Relaxed structures from a DFT study of Si2H6 adsorbed on Si-terminated CoSi2(111)

They can include metastable forms and reference structures, such as a clean host or a free molecule. Learned potentials proposed many of the starting structures, and made any amorphous part.

A slab (Co36H6Si74), relaxed in rev-vdW-DF2 with the first 54 atoms held:
116
Lattice="11.3475 0 0 -5.6737 9.8272 0 0 0 30" pbc="T T F"
Si 0 2.184 6
Si 3.783 2.184 6
Si 7.565 2.184 6
Si -1.891 5.46 6
Si 1.891 5.46 6
Si 5.674 5.46 6
Si -3.782 8.735 6
Si 0 8.735 6
Si 3.783 8.735 6
Co 1.891 1.092 6.772
Co 5.674 1.092 6.772
Co 9.456 1.092 6.772
Co 0 4.368 6.772
Co 3.783 4.368 6.772
Co 7.565 4.368 6.772
Co -1.891 7.643 6.772
Co 1.891 7.643 6.772
Co 5.674 7.643 6.772
Si 0 0 7.544
Si 3.783 0 7.544
Si 7.565 0 7.544
Si -1.891 3.276 7.544
Si 1.891 3.276 7.544
Si 5.674 3.276 7.544
Si -3.783 6.552 7.544
Si 0 6.552 7.544
Si 3.783 6.552 7.544
Si 1.891 1.092 9.088
Si 5.674 1.092 9.088
Si 9.456 1.092 9.088
Si 0 4.368 9.088
Si 3.783 4.368 9.088
Si 7.565 4.368 9.088
Si -1.891 7.643 9.088
Si 1.891 7.643 9.088
Si 5.674 7.643 9.088
Co 0 0 9.861
Co 3.783 0 9.861
Co 7.565 0 9.861
Co -1.891 3.276 9.861
Co 1.891 3.276 9.861
Co 5.674 3.276 9.861
Co -3.783 6.552 9.861
Co 0 6.552 9.861
Co 3.783 6.552 9.861
Si 0 2.184 10.633
Si 3.783 2.184 10.633
Si 7.565 2.184 10.633
Si -1.891 5.46 10.633
Si 1.891 5.46 10.633
Si 5.674 5.46 10.633
Si -3.782 8.735 10.633
Si 0 8.735 10.633
Si 3.783 8.735 10.633
Si -1.854 3.255 12.193
Si 1.927 3.255 12.193
Si 5.71 3.254 12.194
Si -3.746 6.531 12.193
Si 0.037 6.531 12.193
Si 3.818 6.53 12.193
Si -5.637 9.806 12.193
Si -1.855 9.806 12.193
Si 1.927 9.805 12.193
Co 0.034 2.165 12.938
Co 3.815 2.164 12.937
Co 7.599 2.163 12.937
Co -1.856 5.441 12.937
Co 1.923 5.441 12.938
Co 5.706 5.441 12.937
Co -3.749 8.717 12.938
Co 0.033 8.715 12.938
Co 3.815 8.716 12.938
Si 1.919 1.076 13.715
Si 5.701 1.075 13.711
Si 9.485 1.075 13.713
Si 0.028 4.351 13.716
Si 3.81 4.351 13.711
Si 7.593 4.352 13.707
Si -1.864 7.627 13.714
Si 1.919 7.627 13.716
Si 5.702 7.628 13.713
Si 0.03 2.167 15.257
Si 3.811 2.166 15.255
Si 7.595 2.165 15.257
Si -1.86 5.443 15.255
Si 1.92 5.443 15.257
Si 5.702 5.443 15.257
Si -3.753 8.72 15.256
Si 0.03 8.717 15.256
Si 3.812 8.718 15.256
Co 1.919 1.076 16.019
Co 5.701 1.075 16.011
Co 9.485 1.075 16.014
Co 0.028 4.352 16.02
Co 3.808 4.352 16.012
Co 7.594 4.351 16.004
Co -1.863 7.628 16.017
Co 1.919 7.627 16.02
Co 5.702 7.628 16.015
Si -1.871 3.263 16.696
Si 1.915 3.263 16.699
Si 5.696 3.264 16.686
Si -3.759 6.537 16.69
Si 0.021 6.539 16.701
Si 3.807 6.537 16.7
Si -5.652 9.814 16.698
Si -1.868 9.815 16.699
Si 1.914 9.815 16.697
H 7.722 2.068 19.119
H 5.706 5.38 19.149
H 8.019 5.549 19.873
H 5.532 1.949 20.166
Si 6.881 2.587 20.242
Si 6.692 4.928 20.178
H 7.526 2.186 21.53
H 6.232 5.423 21.512

A slab (Co36H6Si74), relaxed in rev-vdW-DF2 with the first 54 atoms held:
116
Lattice="11.3475 0 0 -5.6737 9.8272 0 0 0 30" pbc="T T F"
Si 0 2.184 6
Si 3.783 2.184 6
Si 7.565 2.184 6
Si -1.891 5.46 6
Si 1.891 5.46 6
Si 5.674 5.46 6
Si -3.782 8.735 6
Si 0 8.735 6
Si 3.783 8.735 6
Co 1.891 1.092 6.772
Co 5.674 1.092 6.772
Co 9.456 1.092 6.772
Co 0 4.368 6.772
Co 3.783 4.368 6.772
Co 7.565 4.368 6.772
Co -1.891 7.643 6.772
Co 1.891 7.643 6.772
Co 5.674 7.643 6.772
Si 0 0 7.544
Si 3.783 0 7.544
Si 7.565 0 7.544
Si -1.891 3.276 7.544
Si 1.891 3.276 7.544
Si 5.674 3.276 7.544
Si -3.783 6.552 7.544
Si 0 6.552 7.544
Si 3.783 6.552 7.544
Si 1.891 1.092 9.088
Si 5.674 1.092 9.088
Si 9.456 1.092 9.088
Si 0 4.368 9.088
Si 3.783 4.368 9.088
Si 7.565 4.368 9.088
Si -1.891 7.643 9.088
Si 1.891 7.643 9.088
Si 5.674 7.643 9.088
Co 0 0 9.861
Co 3.783 0 9.861
Co 7.565 0 9.861
Co -1.891 3.276 9.861
Co 1.891 3.276 9.861
Co 5.674 3.276 9.861
Co -3.783 6.552 9.861
Co 0 6.552 9.861
Co 3.783 6.552 9.861
Si 0 2.184 10.633
Si 3.783 2.184 10.633
Si 7.565 2.184 10.633
Si -1.891 5.46 10.633
Si 1.891 5.46 10.633
Si 5.674 5.46 10.633
Si -3.782 8.735 10.633
Si 0 8.735 10.633
Si 3.783 8.735 10.633
Si -1.855 3.256 12.194
Si 1.929 3.256 12.193
Si 5.71 3.255 12.193
Si -3.747 6.53 12.193
Si 0.036 6.53 12.193
Si 3.819 6.529 12.193
Si -5.637 9.806 12.194
Si -1.855 9.807 12.193
Si 1.927 9.806 12.194
Co 0.034 2.166 12.937
Co 3.816 2.165 12.938
Co 7.597 2.166 12.936
Co -1.859 5.441 12.938
Co 1.925 5.441 12.938
Co 5.707 5.439 12.938
Co -3.748 8.716 12.937
Co 0.032 8.716 12.938
Co 3.815 8.715 12.937
Si 1.92 1.076 13.711
Si 5.702 1.076 13.714
Si 9.484 1.076 13.707
Si 0.028 4.352 13.713
Si 3.81 4.352 13.716
Si 7.593 4.351 13.715
Si -1.863 7.627 13.715
Si 1.918 7.627 13.713
Si 5.702 7.627 13.711
Si 0.03 2.168 15.257
Si 3.813 2.168 15.256
Si 7.593 2.168 15.255
Si -1.862 5.443 15.257
Si 1.921 5.443 15.256
Si 5.703 5.441 15.257
Si -3.752 8.717 15.255
Si 0.028 8.718 15.256
Si 3.812 8.717 15.257
Co 1.92 1.076 16.011
Co 5.701 1.076 16.017
Co 9.484 1.076 16.005
Co 0.028 4.352 16.014
Co 3.81 4.352 16.02
Co 7.593 4.351 16.019
Co -1.864 7.627 16.019
Co 1.918 7.627 16.015
Co 5.702 7.625 16.012
Si -1.869 3.26 16.696
Si 1.913 3.262 16.697
Si 5.696 3.262 16.701
Si -3.761 6.539 16.699
Si 0.023 6.539 16.698
Si 3.805 6.54 16.7
Si -5.651 9.813 16.686
Si -1.869 9.814 16.699
Si 1.914 9.816 16.691
H 0.049 2.33 19.114
H 3.878 8.75 19.159
H 8.232 0.838 19.86
Si 9.435 0.009 20.18
H 1.245 0.509 20.193
Si 0.013 1.354 20.248
H 0.022 2.127 21.528
H 3.558 9.199 21.517

A slab (Co36H6Si74), relaxed in rev-vdW-DF2 with the first 54 atoms held:
116
Lattice="11.3475 0 0 -5.6737 9.8272 0 0 0 30" pbc="T T F"
Si 0 2.184 6
Si 3.783 2.184 6
Si 7.565 2.184 6
Si -1.891 5.46 6
Si 1.891 5.46 6
Si 5.674 5.46 6
Si -3.782 8.735 6
Si 0 8.735 6
Si 3.783 8.735 6
Co 1.891 1.092 6.772
Co 5.674 1.092 6.772
Co 9.456 1.092 6.772
Co 0 4.368 6.772
Co 3.783 4.368 6.772
Co 7.565 4.368 6.772
Co -1.891 7.643 6.772
Co 1.891 7.643 6.772
Co 5.674 7.643 6.772
Si 0 0 7.544
Si 3.783 0 7.544
Si 7.565 0 7.544
Si -1.891 3.276 7.544
Si 1.891 3.276 7.544
Si 5.674 3.276 7.544
Si -3.783 6.552 7.544
Si 0 6.552 7.544
Si 3.783 6.552 7.544
Si 1.891 1.092 9.088
Si 5.674 1.092 9.088
Si 9.456 1.092 9.088
Si 0 4.368 9.088
Si 3.783 4.368 9.088
Si 7.565 4.368 9.088
Si -1.891 7.643 9.088
Si 1.891 7.643 9.088
Si 5.674 7.643 9.088
Co 0 0 9.861
Co 3.783 0 9.861
Co 7.565 0 9.861
Co -1.891 3.276 9.861
Co 1.891 3.276 9.861
Co 5.674 3.276 9.861
Co -3.783 6.552 9.861
Co 0 6.552 9.861
Co 3.783 6.552 9.861
Si 0 2.184 10.633
Si 3.783 2.184 10.633
Si 7.565 2.184 10.633
Si -1.891 5.46 10.633
Si 1.891 5.46 10.633
Si 5.674 5.46 10.633
Si -3.782 8.735 10.633
Si 0 8.735 10.633
Si 3.783 8.735 10.633
Si -1.856 3.254 12.194
Si 1.928 3.254 12.193
Si 5.71 3.255 12.193
Si -3.747 6.532 12.193
Si 0.036 6.531 12.194
Si 3.82 6.531 12.193
Si -5.638 9.806 12.193
Si -1.856 9.806 12.193
Si 1.928 9.806 12.193
Co 0.033 2.163 12.937
Co 3.815 2.164 12.938
Co 7.597 2.164 12.938
Co -1.859 5.441 12.937
Co 1.926 5.441 12.937
Co 5.707 5.441 12.938
Co -3.751 8.717 12.938
Co 0.033 8.718 12.937
Co 3.816 8.717 12.938
Si 1.919 1.076 13.716
Si 5.701 1.076 13.715
Si 9.484 1.076 13.714
Si 0.028 4.351 13.707
Si 3.811 4.351 13.713
Si 7.592 4.351 13.713
Si -1.864 7.628 13.711
Si 1.919 7.628 13.71
Si 5.701 7.627 13.716
Si 0.03 2.166 15.255
Si 3.811 2.167 15.257
Si 7.593 2.166 15.256
Si -1.863 5.444 15.257
Si 1.922 5.443 15.257
Si 5.703 5.443 15.256
Si -3.755 8.719 15.257
Si 0.029 8.72 15.255
Si 3.813 8.719 15.256
Co 1.918 1.076 16.02
Co 5.701 1.076 16.019
Co 9.484 1.076 16.017
Co 0.028 4.351 16.005
Co 3.811 4.351 16.014
Co 7.592 4.351 16.015
Co -1.865 7.629 16.012
Co 1.919 7.629 16.01
Co 5.701 7.628 16.02
Si -1.868 3.263 16.691
Si 1.911 3.265 16.697
Si 5.696 3.264 16.698
Si -3.759 6.538 16.7
Si 0.021 6.539 16.685
Si 3.804 6.538 16.697
Si -5.652 9.815 16.7
Si -1.869 9.814 16.699
Si 1.913 9.814 16.698
H 2.062 5.398 19.129
H -1.817 5.482 19.143
H -0.8 3.405 19.89
H 1.058 7.368 20.141
Si -0.933 4.867 20.181
Si 1.185 5.882 20.24
H -1.596 5.028 21.512
H 1.848 5.546 21.538

A slab (Co36H6Si74), relaxed in rev-vdW-DF2 with the first 54 atoms held:
116
Lattice="11.3475 0 0 -5.6737 9.8272 0 0 0 30" pbc="T T F"
Si 0 2.184 6
Si 3.783 2.184 6
Si 7.565 2.184 6
Si -1.891 5.46 6
Si 1.891 5.46 6
Si 5.674 5.46 6
Si -3.782 8.735 6
Si 0 8.735 6
Si 3.783 8.735 6
Co 1.891 1.092 6.772
Co 5.674 1.092 6.772
Co 9.456 1.092 6.772
Co 0 4.368 6.772
Co 3.783 4.368 6.772
Co 7.565 4.368 6.772
Co -1.891 7.643 6.772
Co 1.891 7.643 6.772
Co 5.674 7.643 6.772
Si 0 0 7.544
Si 3.783 0 7.544
Si 7.565 0 7.544
Si -1.891 3.276 7.544
Si 1.891 3.276 7.544
Si 5.674 3.276 7.544
Si -3.783 6.552 7.544
Si 0 6.552 7.544
Si 3.783 6.552 7.544
Si 1.891 1.092 9.088
Si 5.674 1.092 9.088
Si 9.456 1.092 9.088
Si 0 4.368 9.088
Si 3.783 4.368 9.088
Si 7.565 4.368 9.088
Si -1.891 7.643 9.088
Si 1.891 7.643 9.088
Si 5.674 7.643 9.088
Co 0 0 9.861
Co 3.783 0 9.861
Co 7.565 0 9.861
Co -1.891 3.276 9.861
Co 1.891 3.276 9.861
Co 5.674 3.276 9.861
Co -3.783 6.552 9.861
Co 0 6.552 9.861
Co 3.783 6.552 9.861
Si 0 2.184 10.633
Si 3.783 2.184 10.633
Si 7.565 2.184 10.633
Si -1.891 5.46 10.633
Si 1.891 5.46 10.633
Si 5.674 5.46 10.633
Si -3.782 8.735 10.633
Si 0 8.735 10.633
Si 3.783 8.735 10.633
Si -1.855 3.256 12.194
Si 1.928 3.255 12.194
Si 5.711 3.255 12.193
Si -3.746 6.53 12.193
Si 0.036 6.53 12.193
Si 3.819 6.53 12.193
Si -5.638 9.805 12.194
Si -1.855 9.805 12.193
Si 1.927 9.806 12.193
Co 0.032 2.165 12.937
Co 3.817 2.165 12.937
Co 7.599 2.165 12.938
Co -1.859 5.441 12.938
Co 1.924 5.442 12.937
Co 5.708 5.441 12.938
Co -3.749 8.714 12.937
Co 0.033 8.715 12.938
Co 3.815 8.715 12.938
Si 1.919 1.075 13.707
Si 5.702 1.075 13.713
Si 9.484 1.075 13.713
Si 0.028 4.352 13.712
Si 3.811 4.352 13.71
Si 7.593 4.351 13.716
Si -1.863 7.627 13.716
Si 1.919 7.627 13.715
Si 5.701 7.627 13.714
Si 0.028 2.167 15.257
Si 3.814 2.167 15.257
Si 7.595 2.167 15.256
Si -1.863 5.443 15.257
Si 1.92 5.444 15.255
Si 5.704 5.443 15.256
Si -3.752 8.717 15.255
Si 0.029 8.718 15.257
Si 3.811 8.717 15.256
Co 1.92 1.075 16.005
Co 5.702 1.075 16.014
Co 9.484 1.075 16.015
Co 0.026 4.353 16.013
Co 3.811 4.353 16.01
Co 7.593 4.351 16.02
Co -1.864 7.627 16.02
Co 1.919 7.627 16.019
Co 5.702 7.627 16.017
Si -1.867 3.262 16.7
Si 1.913 3.263 16.686
Si 5.695 3.262 16.697
Si -3.761 6.539 16.701
Si 0.023 6.537 16.699
Si 3.805 6.538 16.698
Si -5.65 9.814 16.69
Si -1.871 9.816 16.697
Si 1.914 9.815 16.698
H 3.967 2.135 19.121
H 0.084 2.152 19.161
H 1.145 0.083 19.865
Si 0.987 1.536 20.181
Si 3.086 2.592 20.24
H 2.929 4.076 20.153
H 0.332 1.663 21.52
H 3.762 2.259 21.531

A slab (Co36H6Si74), relaxed in rev-vdW-DF2 with the first 54 atoms held:
116
Lattice="11.3475 0 0 -5.6737 9.8272 0 0 0 30" pbc="T T F"
Si 0 2.184 6
Si 3.783 2.184 6
Si 7.565 2.184 6
Si -1.891 5.46 6
Si 1.891 5.46 6
Si 5.674 5.46 6
Si -3.782 8.735 6
Si 0 8.735 6
Si 3.783 8.735 6
Co 1.891 1.092 6.772
Co 5.674 1.092 6.772
Co 9.456 1.092 6.772
Co 0 4.368 6.772
Co 3.783 4.368 6.772
Co 7.565 4.368 6.772
Co -1.891 7.643 6.772
Co 1.891 7.643 6.772
Co 5.674 7.643 6.772
Si 0 0 7.544
Si 3.783 0 7.544
Si 7.565 0 7.544
Si -1.891 3.276 7.544
Si 1.891 3.276 7.544
Si 5.674 3.276 7.544
Si -3.783 6.552 7.544
Si 0 6.552 7.544
Si 3.783 6.552 7.544
Si 1.891 1.092 9.088
Si 5.674 1.092 9.088
Si 9.456 1.092 9.088
Si 0 4.368 9.088
Si 3.783 4.368 9.088
Si 7.565 4.368 9.088
Si -1.891 7.643 9.088
Si 1.891 7.643 9.088
Si 5.674 7.643 9.088
Co 0 0 9.861
Co 3.783 0 9.861
Co 7.565 0 9.861
Co -1.891 3.276 9.861
Co 1.891 3.276 9.861
Co 5.674 3.276 9.861
Co -3.783 6.552 9.861
Co 0 6.552 9.861
Co 3.783 6.552 9.861
Si 0 2.184 10.633
Si 3.783 2.184 10.633
Si 7.565 2.184 10.633
Si -1.891 5.46 10.633
Si 1.891 5.46 10.633
Si 5.674 5.46 10.633
Si -3.782 8.735 10.633
Si 0 8.735 10.633
Si 3.783 8.735 10.633
Si -1.855 3.255 12.193
Si 1.927 3.256 12.194
Si 5.711 3.256 12.193
Si -3.746 6.529 12.193
Si 0.036 6.53 12.193
Si 3.819 6.53 12.193
Si -5.638 9.806 12.194
Si -1.855 9.806 12.194
Si 1.928 9.807 12.193
Co 0.032 2.166 12.936
Co 3.817 2.166 12.937
Co 7.599 2.166 12.938
Co -1.858 5.439 12.938
Co 1.924 5.441 12.938
Co 5.707 5.441 12.938
Co -3.75 8.715 12.937
Co 0.034 8.716 12.937
Co 3.815 8.716 12.938
Si 1.919 1.076 13.708
Si 5.702 1.076 13.71
Si 9.484 1.076 13.714
Si 0.028 4.352 13.715
Si 3.81 4.353 13.713
Si 7.593 4.352 13.716
Si -1.863 7.627 13.711
Si 1.919 7.627 13.715
Si 5.701 7.627 13.713
Si 0.029 2.168 15.255
Si 3.813 2.168 15.257
Si 7.596 2.168 15.256
Si -1.862 5.441 15.257
Si 1.92 5.443 15.257
Si 5.704 5.443 15.256
Si -3.753 8.717 15.257
Si 0.031 8.717 15.255
Si 3.811 8.718 15.256
Co 1.919 1.077 16.005
Co 5.703 1.076 16.01
Co 9.484 1.076 16.017
Co 0.028 4.351 16.02
Co 3.81 4.353 16.015
Co 7.593 4.352 16.02
Co -1.863 7.625 16.012
Co 1.919 7.627 16.019
Co 5.701 7.628 16.015
Si -1.868 3.262 16.701
Si 1.914 3.261 16.697
Si 5.696 3.262 16.697
Si -3.76 6.541 16.7
Si 0.022 6.54 16.699
Si 3.806 6.539 16.698
Si -5.65 9.816 16.691
Si -1.869 9.813 16.685
Si 1.913 9.815 16.698
H 3.856 2.319 19.123
H -3.706 8.754 19.152
H 0.685 0.859 19.877
Si 1.878 0.009 20.18
H 5.043 0.463 20.15
Si 3.825 1.324 20.24
H 3.865 2.074 21.533
H -3.997 9.193 21.515

A slab (Co36H6Si74), relaxed in rev-vdW-DF2 with the first 54 atoms held:
116
Lattice="11.3475 0 0 -5.6737 9.8272 0 0 0 30" pbc="T T F"
Si 0 2.184 6
Si 3.783 2.184 6
Si 7.565 2.184 6
Si -1.891 5.46 6
Si 1.891 5.46 6
Si 5.674 5.46 6
Si -3.782 8.735 6
Si 0 8.735 6
Si 3.783 8.735 6
Co 1.891 1.092 6.772
Co 5.674 1.092 6.772
Co 9.456 1.092 6.772
Co 0 4.368 6.772
Co 3.783 4.368 6.772
Co 7.565 4.368 6.772
Co -1.891 7.643 6.772
Co 1.891 7.643 6.772
Co 5.674 7.643 6.772
Si 0 0 7.544
Si 3.783 0 7.544
Si 7.565 0 7.544
Si -1.891 3.276 7.544
Si 1.891 3.276 7.544
Si 5.674 3.276 7.544
Si -3.783 6.552 7.544
Si 0 6.552 7.544
Si 3.783 6.552 7.544
Si 1.891 1.092 9.088
Si 5.674 1.092 9.088
Si 9.456 1.092 9.088
Si 0 4.368 9.088
Si 3.783 4.368 9.088
Si 7.565 4.368 9.088
Si -1.891 7.643 9.088
Si 1.891 7.643 9.088
Si 5.674 7.643 9.088
Co 0 0 9.861
Co 3.783 0 9.861
Co 7.565 0 9.861
Co -1.891 3.276 9.861
Co 1.891 3.276 9.861
Co 5.674 3.276 9.861
Co -3.783 6.552 9.861
Co 0 6.552 9.861
Co 3.783 6.552 9.861
Si 0 2.184 10.633
Si 3.783 2.184 10.633
Si 7.565 2.184 10.633
Si -1.891 5.46 10.633
Si 1.891 5.46 10.633
Si 5.674 5.46 10.633
Si -3.782 8.735 10.633
Si 0 8.735 10.633
Si 3.783 8.735 10.633
Si 1.898 3.244 12.198
Si 5.719 3.247 12.199
Si -1.866 3.256 12.184
Si -3.759 6.535 12.185
Si 0.029 6.537 12.185
Si 3.809 6.559 12.195
Si -5.648 9.812 12.186
Si -1.865 9.814 12.185
Si 1.918 9.816 12.187
Co 3.809 2.167 12.931
Co -1.866 5.446 12.925
Co 1.919 5.441 12.921
Co 5.696 5.442 12.924
Co -3.759 8.722 12.924
Co 0.024 8.724 12.926
Co -0.005 2.152 12.976
Co 7.614 2.155 12.977
Co 3.805 8.755 12.966
Si 1.91 1.079 13.71
Si 5.695 1.079 13.718
Si 0.019 4.357 13.7
Si 3.802 4.354 13.704
Si 7.585 4.359 13.704
Si -1.872 7.637 13.696
Si 1.91 7.631 13.698
Si 5.693 7.633 13.702
Si 9.473 1.079 13.819
Si 3.802 2.167 15.247
Si 1.904 5.444 15.235
Si 5.692 5.447 15.237
Si -1.876 5.497 15.215
Si -3.747 8.712 15.223
Si -0.002 8.716 15.229
Si -0.013 2.159 15.3
Si 7.609 2.158 15.299
Si 3.793 8.742 15.282
Co 1.904 1.085 16.009
Co 5.695 1.084 16.024
Co 0.005 4.357 15.995
Co 3.797 4.355 16.01
Co 7.587 4.359 15.999
Co -1.879 7.645 16.009
Co 1.901 7.625 15.988
Co 5.687 7.63 15.995
Co 9.469 1.04 16.379
Si 1.905 3.279 16.673
Si 5.68 3.28 16.686
Si -1.879 3.407 16.693
Si -3.774 6.549 16.694
Si 0.01 6.545 16.689
Si 3.79 6.534 16.674
Si -5.571 9.758 16.686
Si -1.882 9.825 16.703
Si 1.818 9.753 16.707
H 9.451 2.011 17.634
Si 9.566 0.241 18.662
H 3.708 8.584 18.784
H 8.455 0.888 19.451
H 0.614 2.197 19.538
H -4.404 9.682 19.713
Si 0.153 0.825 19.915
H -0.236 0.822 21.36
